Relaxed structures from a DFT study of the aqueous equilibrium [Ru(C6H5O7)(H2O)3] ⇌ [Ru(C6H5O7)(OH)(H2O)2]⁻ + H⁺; ligand, in any protonation state: citrate

They can include metastable forms and fragments. Learned potentials proposed many of the starting structures.

A dissolved species (6 C, 11 H, 10 O and 1 Ru atoms, doublet), relaxed in B3LYP-D4 in a continuum of water:
28
pbc="F F F"
Ru -0.271 1.406 0.725
O -0.092 -0.49 0.593
C -0.142 -0.871 -0.774
C -1.612 -0.9 -1.241
C -2.43 0.378 -1.068
O -2.026 1.315 -0.271
O -3.511 0.472 -1.669
C 0.476 -2.258 -0.923
C 1.921 -2.327 -0.499
O 2.646 -1.37 -0.294
O 2.351 -3.588 -0.382
C 0.612 0.188 -1.624
O 0.69 1.353 -1.065
O 1.044 -0.065 -2.751
H -2.135 -1.678 -0.659
H -1.673 -1.199 -2.297
H 0.423 -2.596 -1.97
H -0.1 -2.985 -0.331
O 1.568 1.582 1.759
O -0.435 3.536 0.801
O -1.306 1.396 2.592
H 3.296 -3.591 -0.134
H 2.288 1.076 1.344
H 1.545 1.295 2.688
H -0.014 3.984 1.555
H -0.162 4.022 0.005
H -0.804 1.006 3.328
H -2.147 0.908 2.563

A dissolved species (6 C, 13 H, 11 O and 1 Ru atoms, doublet), relaxed in B3LYP-D4 in a continuum of water:
31
pbc="F F F"
Ru 0.617 0.865 -1.432
O 0.53 -0.263 0.167
C -0.628 -0.068 0.974
C -0.251 0.809 2.201
C 1.011 0.384 2.932
O 1.156 0.532 4.138
O 1.986 -0.109 2.186
C -1.15 -1.426 1.453
C -1.688 -2.338 0.383
O -2.104 -3.498 0.884
O -1.777 -2.086 -0.81
C -1.71 0.712 0.189
O -1.312 1.283 -0.898
O -2.862 0.8 0.628
H -1.078 0.854 2.92
H -0.054 1.836 1.853
H -1.955 -1.287 2.191
H -0.346 -1.967 1.977
O 0.572 1.903 -3.3
O -0.138 -0.809 -2.532
O 1.302 2.446 -0.535
O 2.649 0.39 -1.941
H 1.621 -0.213 1.234
H -2.456 -4.063 0.17
H 0.094 2.749 -3.299
H 1.446 2.091 -3.683
H 0.534 -1.446 -2.824
H -0.757 -1.309 -1.944
H 0.59 2.906 -0.061
H 3.288 0.87 -1.387
H 2.873 -0.549 -1.833

A dissolved species (6 C, 13 H, 11 O and 1 Ru atoms, doublet), relaxed in B3LYP-D4 in a continuum of water:
31
pbc="F F F"
Ru 0.627 0.887 -1.382
O 0.475 -0.256 0.2
C -0.697 -0.038 0.982
C -0.328 0.826 2.221
C 0.908 0.373 2.978
O 1.031 0.518 4.186
O 1.888 -0.142 2.253
C -1.257 -1.387 1.442
C -1.774 -2.288 0.352
O -2.202 -3.452 0.834
O -1.839 -2.024 -0.839
C -1.743 0.769 0.177
O -1.309 1.344 -0.892
O -2.905 0.874 0.588
H -1.17 0.887 2.921
H -0.101 1.85 1.879
H -2.085 -1.235 2.152
H -0.482 -1.943 1.993
O 0.668 1.95 -3.234
O -0.16 -0.745 -2.52
O 1.234 2.463 -0.412
O 2.659 0.359 -1.834
H 1.542 -0.236 1.293
H -2.543 -4.009 0.107
H 0.161 2.778 -3.251
H 1.557 2.174 -3.559
H 0.503 -1.391 -2.813
H -0.797 -1.241 -1.948
H 2.193 2.572 -0.506
H 3.205 0.237 -1.038
H 2.74 -0.475 -2.328

A dissolved species (6 C, 13 H, 11 O and 1 Ru atoms, doublet), relaxed in B3LYP-D4 in a continuum of water:
31
pbc="F F F"
Ru -0.27 1.792 -0.193
O 0.239 -3.889 0.299
C 0.314 -2.468 0.336
C 0.525 -2.006 -1.143
C 1.036 -0.595 -1.399
O 0.115 0.344 -1.48
O 2.228 -0.37 -1.589
C -1.035 -2.014 0.985
C -1.543 -0.644 0.607
O -2.529 -0.507 -0.134
O -0.85 0.353 1.077
C 1.558 -2.106 1.219
O 2.219 -3.088 1.637
O 1.827 -0.9 1.46
H -0.426 -2.145 -1.677
H 1.267 -2.695 -1.566
H -1.788 -2.747 0.67
H -0.933 -2.07 2.08
O 0.459 3.254 -1.491
O 1.544 1.59 0.818
O -2.174 1.941 -1.07
O -0.773 3.285 1.154
H 1.047 -4.178 0.778
H 1.104 3.879 -1.115
H -0.209 3.789 -1.955
H 1.65 0.614 1.061
H 2.318 1.819 0.277
H -2.57 1.049 -0.853
H -2.146 2.003 -2.04
H -0.5 3.145 2.078
H -1.706 3.562 1.17

A dissolved species (6 C, 15 H, 12 O and 1 Ru atoms, doublet), relaxed in B3LYP-D4 in a continuum of water:
34
pbc="F F F"
Ru -1.655 -1.358 0.583
O 0.324 1.983 0.441
C 1.345 1.487 -0.449
C 2.097 0.366 0.282
C 1.157 -0.664 0.859
O 0.231 -1.086 0.041
O 1.249 -1.054 2.032
C 2.269 2.681 -0.789
C 3.405 2.408 -1.79
O 4.396 1.738 -1.387
O 3.288 2.895 -2.95
C 0.655 0.982 -1.75
O 1.324 0.316 -2.559
O -0.559 1.345 -1.905
H 2.703 0.782 1.096
H 2.775 -0.132 -0.426
H 1.63 3.486 -1.179
H 2.712 3.022 0.16
O -1.031 -2.269 2.32
O -1.752 -3.153 -0.485
O -2.276 -0.374 -1.092
O -3.629 -1.684 1.147
O -1.601 0.465 1.57
H -0.357 2.36 -0.15
H -1.017 -3.242 2.292
H -0.08 -1.953 2.434
H -1.838 -3.948 0.071
H -0.972 -3.308 -1.047
H -1.615 0.322 -1.447
H -2.521 -0.952 -1.835
H -4.261 -1.898 0.438
H -4.045 -0.997 1.698
H -0.852 1.04 1.24
H -1.498 0.393 2.534

A dissolved species (6 C, 13 H, 11 O and 1 Ru atoms, doublet), relaxed in B3LYP-D4 in a continuum of water:
31
pbc="F F F"
Ru -0.292 1.769 -0.157
O 0.189 -3.921 0.277
C 0.269 -2.5 0.332
C 0.487 -2.018 -1.139
C 1.023 -0.612 -1.37
O 0.12 0.345 -1.46
O 2.222 -0.403 -1.533
C -1.083 -2.05 0.978
C -1.58 -0.676 0.596
O -2.548 -0.531 -0.167
O -0.893 0.314 1.086
C 1.511 -2.152 1.223
O 2.187 -3.139 1.604
O 1.768 -0.952 1.502
H -0.464 -2.134 -1.678
H 1.221 -2.71 -1.572
H -1.835 -2.779 0.654
H -0.988 -2.109 2.072
O 0.463 3.25 -1.425
O 1.506 1.546 0.876
O -2.179 1.93 -1.066
O -0.839 3.215 1.222
H 1.01 -4.219 0.728
H 1.126 3.848 -1.039
H -0.197 3.813 -1.867
H 1.6 0.568 1.118
H 2.289 1.77 0.346
H -2.577 1.034 -0.869
H -2.134 2.006 -2.034
H -1.216 4.044 0.878
H -0.168 3.455 1.884

A dissolved species (6 C, 13 H, 11 O and 1 Ru atoms, doublet), relaxed in B3LYP-D4 in a continuum of water:
31
pbc="F F F"
Ru -0.303 1.696 -0.081
O 0.616 -3.802 0.267
C 0.423 -2.377 0.237
C 0.736 -2.002 -1.23
C 0.936 -0.545 -1.615
O -0.098 0.247 -1.418
O 1.96 -0.161 -2.175
C -1.04 -2.14 0.688
C -1.564 -0.725 0.701
O -2.703 -0.471 0.284
O -0.75 0.183 1.171
C 1.432 -1.776 1.267
O 1.394 -2.269 2.415
O 2.244 -0.885 0.878
H -0.087 -2.389 -1.854
H 1.65 -2.54 -1.512
H -1.7 -2.748 0.055
H -1.125 -2.522 1.72
O 0.274 3.211 -1.372
O 1.677 1.584 0.572
O -2.291 1.895 -0.743
O -0.703 3.116 1.373
H 0.621 -4.07 1.201
H -0.157 3.226 -2.245
H 1.232 3.288 -1.529
H 1.831 2.055 1.407
H 1.939 0.619 0.738
H -2.728 1.061 -0.408
H -2.365 1.867 -1.712
H -1.397 3.766 1.163
H 0.045 3.609 1.755

A dissolved species (6 C, 13 H, 11 O and 1 Ru atoms, doublet), relaxed in B3LYP-D4 in a continuum of water:
31
pbc="F F F"
Ru -0.521 -1.123 1.234
O 0.53 -0.662 -0.301
C 0.407 0.551 -1.005
C 0.03 1.732 -0.078
C -1.336 1.655 0.591
O -1.656 0.566 1.209
O -2.099 2.633 0.564
C 1.825 0.784 -1.604
C 2.2 2.153 -2.149
O 3.26 2.691 -1.846
O 1.375 2.732 -2.997
C -0.674 0.414 -2.127
O -1.561 -0.473 -2.031
O -0.626 1.235 -3.086
H 0.789 1.771 0.721
H 0.076 2.677 -0.631
H 2.542 0.555 -0.807
H 1.986 0.055 -2.416
O -1.906 -1.958 -0.019
O 0.611 -2.938 1.328
O -1.651 -1.747 2.924
O 0.824 -0.232 2.553
H -1.815 -2.7 3.025
H 1.092 -0.776 3.313
H -1.798 -1.404 -0.885
H 0.064 -3.741 1.363
H 0.518 2.156 -3.1
H -2.509 -1.305 3.043
H 0.548 0.631 2.909
H -1.711 -2.883 -0.243
H 1.184 -3.05 0.549

A dissolved species (6 C, 13 H, 11 O and 1 Ru atoms, doublet), relaxed in B3LYP-D4 in a continuum of water:
31
pbc="F F F"
Ru -0.55 -1.155 1.198
O 0.496 -0.675 -0.335
C 0.368 0.545 -1.026
C -0.003 1.716 -0.083
C -1.364 1.632 0.593
O -1.684 0.535 1.197
O -2.125 2.612 0.584
C 1.782 0.785 -1.632
C 2.155 2.159 -2.166
O 3.219 2.691 -1.866
O 1.325 2.747 -3
C -0.719 0.421 -2.143
O -1.604 -0.469 -2.055
O -0.679 1.256 -3.09
H 0.761 1.744 0.711
H 0.042 2.667 -0.625
H 2.504 0.547 -0.841
H 1.939 0.064 -2.451
O -1.939 -1.977 -0.059
O 0.575 -2.974 1.274
O -1.696 -1.828 2.857
O 0.8 -0.278 2.52
H -2.092 -1.137 3.416
H 1.067 -0.825 3.279
H -1.836 -1.414 -0.919
H 0.034 -3.774 1.154
H 0.465 2.174 -3.103
H -1.275 -2.464 3.459
H 0.532 0.587 2.877
H -1.746 -2.9 -0.295
H 1.246 -3.012 0.571

A dissolved species (6 C, 13 H, 11 O and 1 Ru atoms, doublet), relaxed in B3LYP-D4 in a continuum of water:
31
pbc="F F F"
Ru -0.58 -1.172 1.167
O 0.465 -0.693 -0.367
C 0.341 0.53 -1.055
C -0.024 1.699 -0.108
C -1.385 1.619 0.569
O -1.712 0.52 1.165
O -2.14 2.604 0.568
C 1.755 0.765 -1.662
C 2.133 2.139 -2.192
O 3.2 2.665 -1.893
O 1.302 2.735 -3.022
C -0.748 0.412 -2.17
O -1.633 -0.478 -2.086
O -0.709 1.253 -3.113
H 0.74 1.723 0.686
H 0.024 2.652 -0.647
H 2.478 0.521 -0.874
H 1.906 0.046 -2.485
O -1.968 -1.994 -0.092
O 0.495 -3.022 1.18
O -1.734 -1.838 2.824
O 0.767 -0.295 2.492
H -2.098 -1.145 3.401
H 1.046 -0.846 3.244
H -1.867 -1.43 -0.95
H 1.247 -3.01 0.562
H 0.44 2.166 -3.124
H -1.337 -2.506 3.408
H 0.492 0.563 2.859
H -1.771 -2.916 -0.326
H 0.875 -3.264 2.042

A dissolved species (6 C, 11 H, 10 O and 1 Ru atoms, doublet), relaxed in B3LYP-D4 in a continuum of water:
28
pbc="F F F"
Ru 0.305 1.25 0.957
O -0.755 0.1 -0.139
C -0.057 -1.117 -0.353
C -0.219 -2.021 0.886
C 0.21 -1.448 2.235
O 0.367 -0.172 2.388
O 0.352 -2.228 3.19
C -0.641 -1.812 -1.58
C -0.537 -0.998 -2.845
O 0.172 -0.021 -3.002
O -1.315 -1.482 -3.819
C 1.456 -0.812 -0.53
O 1.833 0.303 0.011
O 2.222 -1.598 -1.09
H -1.29 -2.266 0.987
H 0.313 -2.972 0.739
H -0.127 -2.77 -1.762
H -1.699 -2.054 -1.4
O 1.545 2.499 2.167
O -1.354 2.198 1.922
O 0.314 2.781 -0.504
H -1.198 -0.95 -4.629
H 1.422 3.46 2.081
H 2.503 2.34 2.119
H -1.735 1.655 2.632
H -2.096 2.4 1.326
H 0.527 2.457 -1.397
H -0.517 3.279 -0.593

A dissolved species (6 C, 13 H, 11 O and 1 Ru atoms, doublet), relaxed in B3LYP-D4 in a continuum of water:
31
pbc="F F F"
Ru 1.498 -0.527 0.284
O -0.237 0.228 0.769
C -1.437 -0.157 0.148
C -1.744 0.751 -1.069
C -1.559 2.201 -0.71
O -2.282 2.828 0.039
O -0.481 2.749 -1.292
C -1.465 -1.641 -0.274
C -0.481 -2.011 -1.38
O 0.742 -1.618 -1.273
O -0.867 -2.695 -2.343
C -2.543 0.023 1.224
O -2.065 0.361 2.409
O -3.729 -0.151 1.022
H -1.073 0.488 -1.895
H -2.784 0.599 -1.391
H -2.476 -1.907 -0.606
H -1.226 -2.254 0.609
O 3.449 -1.16 -0.328
O 1.838 1.141 -1.066
O 1.418 -2.04 1.497
O 2.398 0.608 1.869
H -0.38 3.68 -1.012
H -1.081 0.442 2.263
H 4.16 -0.502 -0.239
H 3.501 -1.492 -1.24
H 1.044 1.695 -1.223
H 2.507 1.756 -0.72
H 0.964 -2.797 1.093
H 2.558 0.064 2.66
H 1.833 1.338 2.174

A dissolved species (6 C, 11 H, 10 O and 1 Ru atoms, doublet), relaxed in B3LYP-D4 in a continuum of water:
28
pbc="F F F"
Ru -0.726 0.697 0.963
O -0.68 -0.398 -0.61
C 0.586 -0.737 -1.124
C 1.381 -1.62 -0.139
C 1.614 -1.126 1.285
O 0.739 -0.364 1.856
O 2.601 -1.547 1.906
C 1.351 0.507 -1.622
C 1.586 1.667 -0.661
O 2.557 2.414 -0.858
O 0.733 1.913 0.278
C 0.313 -1.614 -2.371
O -0.972 -1.823 -2.611
O 1.186 -2.08 -3.077
H 2.355 -1.873 -0.576
H 0.829 -2.568 -0.013
H 0.774 0.948 -2.454
H 2.322 0.201 -2.032
O -2.241 -0.517 1.821
O -0.815 1.913 2.701
O -2.242 1.922 0.127
H -1.463 -1.338 -1.899
H -3.065 -0.567 1.306
H -1.965 -1.439 1.964
H -0.032 1.889 3.277
H -1.587 1.791 3.279
H -2.029 2.253 -0.763
H -3.112 1.496 0.048

A dissolved species with 12 outer waters (6 C, 35 H, 22 O and 1 Ru atoms, doublet), relaxed in B3LYP-D4 in a continuum of water:
64
pbc="F F F"
Ru -0.952 0.665 0.076
O -0.686 -1.245 0.241
C -1.031 -1.888 -0.976
C -2.563 -2.027 -1.068
C -3.393 -0.748 -1.006
O -2.873 0.347 -0.548
O -4.58 -0.794 -1.36
C -0.384 -3.275 -1.011
C 1.119 -3.226 -0.872
O 1.814 -2.343 -1.364
O 1.629 -4.233 -0.193
C -0.561 -1.003 -2.16
O -0.403 0.241 -1.849
O -0.413 -1.452 -3.302
H -2.895 -2.648 -0.219
H -2.844 -2.563 -1.985
H -0.611 -3.767 -1.971
H -0.81 -3.898 -0.214
O 1.009 1.008 0.725
O -1.143 2.749 -0.194
O -1.547 1.023 2.051
H 2.631 -4.104 -0.063
H 1.707 0.763 0.056
H 1.141 1.953 0.987
H -0.558 3.228 0.44
H -0.913 3.094 -1.105
H -0.955 0.627 2.745
H -2.485 0.774 2.277
O 0.185 0.019 3.832
H -0.187 -0.423 4.61
H 0.605 -0.7 3.276
O 0.78 2.701 4.138
H 1.627 2.822 4.594
H 0.663 1.725 4.062
O 3.729 -1.209 1.235
H 4.351 -0.806 1.86
H 3.631 -0.563 0.508
O 4.155 -3.757 0.27
H 4.1 -2.845 0.648
H 4.514 -4.31 0.982
O 1.104 -0.038 -5.167
H 0.512 -0.525 -4.545
H 0.527 0.247 -5.891
O 2.818 0.214 -1.073
H 2.424 -0.654 -1.3
H 2.589 0.802 -1.826
O -4.128 0.522 2.563
H -4.417 0.864 3.423
H -4.468 1.166 1.895
O 0.795 3.551 1.575
H 0.802 3.336 2.546
H 1.443 4.259 1.443
O -4.672 2.159 0.426
H -4.21 3.002 0.545
H -4.024 1.58 -0.043
O 1.135 -1.858 2.193
H 2.023 -1.61 1.86
H 0.516 -1.69 1.443
O 1.487 1.738 -3.039
H 0.782 1.204 -2.595
H 1.52 1.313 -3.924
O -0.393 3.723 -2.558
H 0.316 3.109 -2.867
H -1.084 3.671 -3.236

A dissolved species (6 C, 10 H, 10 O and 1 Ru atoms, charge -1, doublet), relaxed in B3LYP-D4 in a continuum of water:
27
pbc="F F F"
Ru 1.184 1.081 0.041
O -0.698 0.511 -0.076
C -0.751 -0.903 -0.204
C -2.179 -1.363 0.137
C -2.696 -0.863 1.474
O -2.281 0.338 1.848
O -3.48 -1.499 2.165
C -0.392 -1.334 -1.635
C 0.979 -0.94 -2.184
O 1.666 0 -1.632
O 1.388 -1.53 -3.201
C 0.283 -1.514 0.792
O 1.231 -0.708 1.125
O 0.176 -2.677 1.197
H -2.257 -2.456 0.112
H -2.861 -0.961 -0.632
H -1.135 -0.883 -2.314
H -0.492 -2.424 -1.735
O 0.764 2.253 1.788
O 1.038 2.74 -1
O 3.254 1.429 0.422
H -1.608 0.664 1.141
H 0.105 1.835 2.368
H 0.389 3.121 1.559
H 1.04 2.534 -1.948
H 3.848 1.224 -0.32
H 3.484 2.327 0.713

A dissolved species (6 C, 12 H, 11 O and 1 Ru atoms, charge -1, doublet), relaxed in B3LYP-D4 in a continuum of water:
30
pbc="F F F"
Ru -1.477 -0.078 0.36
O 0.377 0.177 0.747
C 1.282 -0.045 -0.334
C 2.339 -1.07 0.127
C 1.788 -2.38 0.686
O 0.819 -2.93 0.06
O 2.33 -2.867 1.704
C 2.044 1.268 -0.678
C 1.476 2.217 -1.737
O 0.23 2.496 -1.743
O 2.284 2.717 -2.553
C 0.52 -0.546 -1.579
O -0.768 -0.596 -1.481
O 1.128 -0.834 -2.617
H 2.975 -0.593 0.887
H 2.985 -1.321 -0.729
H 3.066 1.02 -0.988
H 2.123 1.835 0.264
O -1.45 -2.086 0.86
O -2.104 0.43 2.349
O -3.557 -0.357 -0.084
O -1.65 1.863 -0.26
H -0.574 -2.507 0.553
H -1.53 -2.26 1.812
H -2.754 1.154 2.388
H -1.364 0.723 2.908
H -3.814 -0.209 -1.009
H -4.188 0.148 0.456
H -0.816 2.134 -0.841
H -1.721 2.498 0.472

A dissolved species (6 C, 10 H, 10 O and 1 Ru atoms, charge -1, doublet), relaxed in B3LYP-D4 in a continuum of water:
27
pbc="F F F"
Ru -0.779 1.03 0.98
O 0.383 -0.48 0.537
C 0.844 -0.349 -0.804
C 2.13 -1.182 -0.96
C 2.031 -2.61 -0.452
O 1.267 -2.816 0.611
O 2.659 -3.532 -0.954
C -0.247 -0.835 -1.782
C -1.634 -0.198 -1.676
O -1.982 0.426 -0.605
O -2.421 -0.358 -2.627
C 1.133 1.144 -1.088
O 0.458 1.969 -0.357
O 1.924 1.498 -1.97
H 2.931 -0.708 -0.368
H 2.459 -1.206 -2.005
H -0.404 -1.915 -1.617
H 0.1 -0.723 -2.819
O -1.984 -0.079 2.371
O 0.281 1.665 2.508
O -2.16 2.648 1.265
H 1.124 2.033 2.198
H -2.433 2.794 2.187
H -2.926 0.161 2.361
H -1.851 3.51 0.941
H -1.695 0.055 3.29
H 0.793 -1.94 0.832

A dissolved species (6 C, 10 H, 10 O and 1 Ru atoms, charge -1, doublet), relaxed in B3LYP-D4 in a continuum of water:
27
pbc="F F F"
Ru -0.906 0.851 1.295
O 0.143 -0.723 0.849
C 0.685 -0.581 -0.45
C 1.889 -1.55 -0.529
C 2.484 -1.868 -1.89
O 2.834 -0.855 -2.663
O 2.678 -3.02 -2.259
C -0.386 -0.948 -1.502
C -1.728 -0.216 -1.438
O -2.076 0.412 -0.37
O -2.481 -0.3 -2.427
C 1.101 0.895 -0.651
O 0.463 1.748 0.056
O 1.987 1.223 -1.47
H 1.563 -2.5 -0.089
H 2.703 -1.149 0.098
H -0.618 -2.019 -1.374
H 0.006 -0.827 -2.522
O -2.239 -0.233 2.582
O 0.117 1.358 2.903
O -2.207 2.553 1.605
H 0.984 1.71 2.65
H -2.486 2.685 2.527
H -3.177 -0.009 2.464
H -1.841 3.405 1.317
H -2.054 -0.075 3.524
H 2.563 0.033 -2.235

A dissolved species (6 C, 10 H, 10 O and 1 Ru atoms, charge -1, doublet), relaxed in B3LYP-D4 in a continuum of water:
27
pbc="F F F"
Ru 0.178 0.846 -1.342
O 0.644 -0.472 0.092
C -0.338 -0.375 1.113
C -0.073 0.857 1.993
C -0.031 2.229 1.321
O 0.115 2.338 0.044
O -0.092 3.236 2.049
C -0.286 -1.649 1.975
C -0.35 -2.943 1.184
O -0.868 -3.964 1.616
O 0.233 -2.926 -0.004
C -1.731 -0.216 0.437
O -1.694 0.316 -0.741
O -2.774 -0.559 1.001
H -0.811 0.907 2.808
H 0.914 0.722 2.468
H -1.082 -1.651 2.729
H 0.68 -1.659 2.508
O 0.244 -0.736 -2.79
O -0.418 2.039 -2.805
O 2.211 1.296 -1.812
H 2.406 2.248 -1.844
H 1.145 -1.031 -3.006
H -1.133 2.625 -2.51
H 2.504 0.943 -2.67
H 0.552 -1.96 -0.176
H -0.146 -0.461 -3.637

A dissolved species (6 C, 10 H, 10 O and 1 Ru atoms, charge -1, doublet), relaxed in B3LYP-D4 in a continuum of water:
27
pbc="F F F"
Ru -0.922 0.048 -1.068
O -0.079 0.729 0.479
C 1.011 -0.107 0.837
C 1.185 0.009 2.345
C -0.065 -0.428 3.138
O -1.064 -0.914 2.525
O -0.006 -0.281 4.388
C 2.216 0.358 -0.001
C 2.006 0.431 -1.524
O 0.821 0.401 -2.054
O 3.013 0.571 -2.237
C 0.729 -1.58 0.45
O 1.355 -2.517 0.955
O -0.153 -1.731 -0.484
H 1.406 1.057 2.603
H 2.04 -0.591 2.691
H 3.099 -0.273 0.181
H 2.482 1.38 0.316
O -1.913 -0.779 -2.776
O -2.549 -0.403 0.222
O -1.694 1.986 -1.588
H -1.389 -1.353 -3.361
H -2.39 -0.16 -3.353
H -2.088 -0.572 1.093
H -3.167 0.329 0.381
H -2.64 1.997 -1.813
H -1.243 2.394 -2.347

A dissolved species (6 C, 12 H, 11 O and 1 Ru atoms, charge -1, doublet), relaxed in B3LYP-D4 in a continuum of water:
30
pbc="F F F"
Ru 0.438 1.472 0.843
O 0.037 -0.534 0.518
C 0.085 -1.15 -0.784
C -0.81 -2.409 -0.71
C -2.19 -2.162 -0.088
O -3.18 -2.785 -0.514
O -2.228 -1.332 0.893
C -0.45 -0.183 -1.861
C 0.387 1.061 -2.135
O 0.676 1.361 -3.306
O 0.762 1.8 -1.144
C 1.539 -1.574 -1.139
O 2.497 -1.158 -0.417
O 1.672 -2.301 -2.144
H -0.924 -2.848 -1.706
H -0.313 -3.157 -0.069
H -1.455 0.154 -1.557
H -0.561 -0.731 -2.804
O 2.415 0.946 0.949
O 0.135 1.227 2.942
O -1.631 1.883 0.714
O 0.773 3.351 1.204
H -2.012 2.097 1.584
H 0.756 1.746 3.482
H 1.233 3.759 0.452
H 2.715 0.776 1.858
H -2.153 1.128 0.385
H 0.229 0.309 3.249
H 2.486 0.05 0.425
H -0.929 -0.797 0.88

A dissolved species (6 C, 10 H, 10 O and 1 Ru atoms, charge -1, doublet), relaxed in B3LYP-D4 in a continuum of water:
27
pbc="F F F"
Ru 0.238 1.244 0.624
O -0.663 -0.408 0.479
C -0.027 -1.217 -0.498
C -1.085 -2.155 -1.062
C -2.275 -1.421 -1.715
O -2.273 -0.154 -1.789
O -3.2 -2.153 -2.157
C 1.153 -1.92 0.2
C 2.158 -1.018 0.937
O 1.882 0.215 1.233
O 3.235 -1.526 1.29
C 0.568 -0.34 -1.627
O 0.844 -0.803 -2.737
O 0.808 0.884 -1.283
H -0.649 -2.836 -1.808
H -1.478 -2.786 -0.248
H 0.743 -2.602 0.964
H 1.723 -2.539 -0.509
O 1.2 3.153 0.679
O -0.431 1.524 2.644
O -1.612 2.02 -0.146
H 2.14 3.186 0.434
H 1.108 3.677 1.492
H 0.288 1.595 3.294
H -0.98 2.315 2.777
H -1.505 2.792 -0.727
H -1.907 1.274 -0.739

A dissolved species (6 C, 10 H, 10 O and 1 Ru atoms, charge -1, doublet), relaxed in B3LYP-D4 in a continuum of water:
27
pbc="F F F"
Ru -0.231 0.532 1.455
O 0.876 -0.146 -0.131
C -0.049 -0.412 -1.214
C -0.389 0.917 -1.894
C -1 2.05 -1.063
O -0.95 2.032 0.228
O -1.503 3.002 -1.68
C 0.634 -1.376 -2.191
C 1.227 -2.62 -1.516
O 1.291 -3.689 -2.153
O 1.664 -2.463 -0.319
C -1.332 -1.039 -0.608
O -1.58 -0.716 0.624
O -2.069 -1.762 -1.278
H -1.063 0.725 -2.742
H 0.544 1.323 -2.319
H 1.471 -0.842 -2.671
H -0.067 -1.671 -2.98
O 0.42 -0.824 2.695
O 1.185 1.931 2.183
O -1.533 1.209 3.003
H 1.336 -1.082 0.009
H 0.763 -1.6 2.224
H 1.076 2.173 3.119
H 2.112 1.655 2.086
H -1.303 2.083 3.362
H -1.531 0.609 3.769

A dissolved species (6 C, 12 H, 11 O and 1 Ru atoms, charge -1, doublet), relaxed in B3LYP-D4 in a continuum of water:
30
pbc="F F F"
Ru 0.02 -1.786 0.502
O -0.827 -0.04 0.399
C -0.197 1.105 -0.112
C 0.825 0.77 -1.228
C 2.04 -0.042 -0.801
O 1.849 -1.132 -0.14
O 3.183 0.34 -1.113
C -1.362 1.952 -0.71
C -1.066 3.106 -1.654
O -0.156 3.985 -1.294
O -1.684 3.243 -2.706
C 0.541 1.883 1.026
O 0.818 3.103 0.817
O 0.859 1.287 2.083
H 0.286 0.188 -1.993
H 1.189 1.69 -1.701
H -1.959 2.36 0.123
H -2.003 1.252 -1.26
O -0.494 -2.418 -1.277
O 0.955 -3.688 0.903
O -1.85 -2.546 1.251
O 0.63 -1.24 2.479
H 0.292 3.681 -0.4
H 0.15 -2.128 -1.943
H 1.711 -3.888 0.324
H 0.37 -4.461 0.85
H -2.478 -1.823 1.427
H -2.299 -3.113 0.601
H 0.708 -0.231 2.397
H -0.051 -1.409 3.15

A dissolved species (6 C, 10 H, 10 O and 1 Ru atoms, charge -1, doublet), relaxed in B3LYP-D4 in a continuum of water:
27
pbc="F F F"
Ru -0.423 -1.473 -0.368
O 0.32 0.311 -0.732
C 0.327 1.063 0.481
C 1.553 0.673 1.325
C 1.739 -0.806 1.671
O 1.138 -1.714 0.983
O 2.531 -1.093 2.587
C 0.393 2.557 0.123
C -0.697 3.018 -0.826
O -1.187 4.137 -0.789
O -1.076 2.143 -1.748
C -0.96 0.739 1.286
O -1.463 -0.427 1.05
O -1.432 1.538 2.102
H 2.454 0.964 0.758
H 1.569 1.248 2.262
H 0.37 3.181 1.023
H 1.352 2.741 -0.39
O -1.902 -1.323 -1.648
O 0.679 -2.518 -1.888
O -1.091 -3.433 0.206
H -0.575 1.27 -1.572
H -2.534 -0.649 -1.351
H 1.631 -2.322 -1.878
H 0.379 -2.287 -2.784
H -1.958 -3.465 0.642
H -1.137 -4.073 -0.525

A dissolved species (6 C, 12 H, 11 O and 1 Ru atoms, charge -1, doublet), relaxed in B3LYP-D4 in a continuum of water:
30
pbc="F F F"
Ru 0.984 0.895 0.94
O -0.765 0.343 -0.011
C -0.94 -0.983 -0.549
C 0.383 -1.499 -1.153
C 1.487 -1.812 -0.154
O 1.828 -0.904 0.714
O 2.068 -2.903 -0.185
C -2.025 -0.875 -1.646
C -1.798 0.259 -2.654
O -1.305 1.346 -2.183
O -2.133 0.097 -3.843
C -1.443 -1.96 0.554
O -1.56 -1.541 1.744
O -1.708 -3.121 0.174
H 0.183 -2.408 -1.73
H 0.767 -0.736 -1.848
H -2.118 -1.831 -2.172
H -2.994 -0.666 -1.16
O 1.796 1.627 -0.659
O 0.061 0.188 2.701
O 2.759 1.472 1.971
O 0.079 2.749 1.385
H -0.948 0.962 -0.84
H 1.226 1.503 -1.435
H 0.648 -0.23 3.35
H -0.615 -0.51 2.392
H 3.397 1.91 1.38
H 2.608 2.103 2.696
H -0.612 3.025 0.756
H 0.69 3.502 1.462

A dissolved species (6 C, 10 H, 10 O and 1 Ru atoms, charge -1, doublet), relaxed in B3LYP-D4 in a continuum of water:
27
pbc="F F F"
Ru 1.262 -0.609 0.91
O 0.188 -0.309 -0.697
C -0.601 0.865 -0.533
C -1.856 0.536 0.302
C -1.652 -0.124 1.667
O -0.538 -0.705 1.947
O -2.612 -0.129 2.459
C -0.993 1.389 -1.926
C -1.588 0.345 -2.856
O -2.426 0.619 -3.703
O -1.118 -0.889 -2.748
C 0.234 1.925 0.226
O 1.164 1.438 0.978
O -0.01 3.133 0.131
H -2.459 1.444 0.45
H -2.482 -0.167 -0.274
H -0.085 1.759 -2.434
H -1.694 2.227 -1.849
O 3.004 -0.561 0.003
O 2.238 -0.897 2.798
O 1.344 -2.751 0.771
H -0.48 -0.915 -1.952
H 3.203 0.343 -0.286
H 2.876 -1.631 2.818
H 2.714 -0.122 3.139
H 0.474 -3.162 0.629
H 1.895 -3.053 0.029

A dissolved species (6 C, 8 H, 9 O and 1 Ru atoms, charge -1, doublet), relaxed in B3LYP-D4 in a continuum of water:
24
pbc="F F F"
Ru -0.956 1.632 0.268
O 0.558 0.72 -0.606
C 0.422 -0.685 -0.399
C 1.795 -1.346 -0.597
C 2.912 -0.741 0.234
O 2.838 0.565 0.455
O 3.857 -1.393 0.655
C -0.591 -1.267 -1.4
C -1.993 -0.658 -1.435
O -2.894 -1.296 -2.002
O -2.203 0.52 -0.944
C -0.104 -0.91 1.036
O -0.804 0.083 1.508
O 0.098 -1.941 1.674
H 2.087 -1.214 -1.653
H 1.746 -2.423 -0.397
H -0.176 -1.125 -2.413
H -0.694 -2.352 -1.248
O 0.13 2.801 1.378
O -2.697 2.663 1.01
H 1.964 0.901 0.051
H 0.803 2.314 1.882
H -2.595 3.031 1.904
H -3.504 2.121 1.04
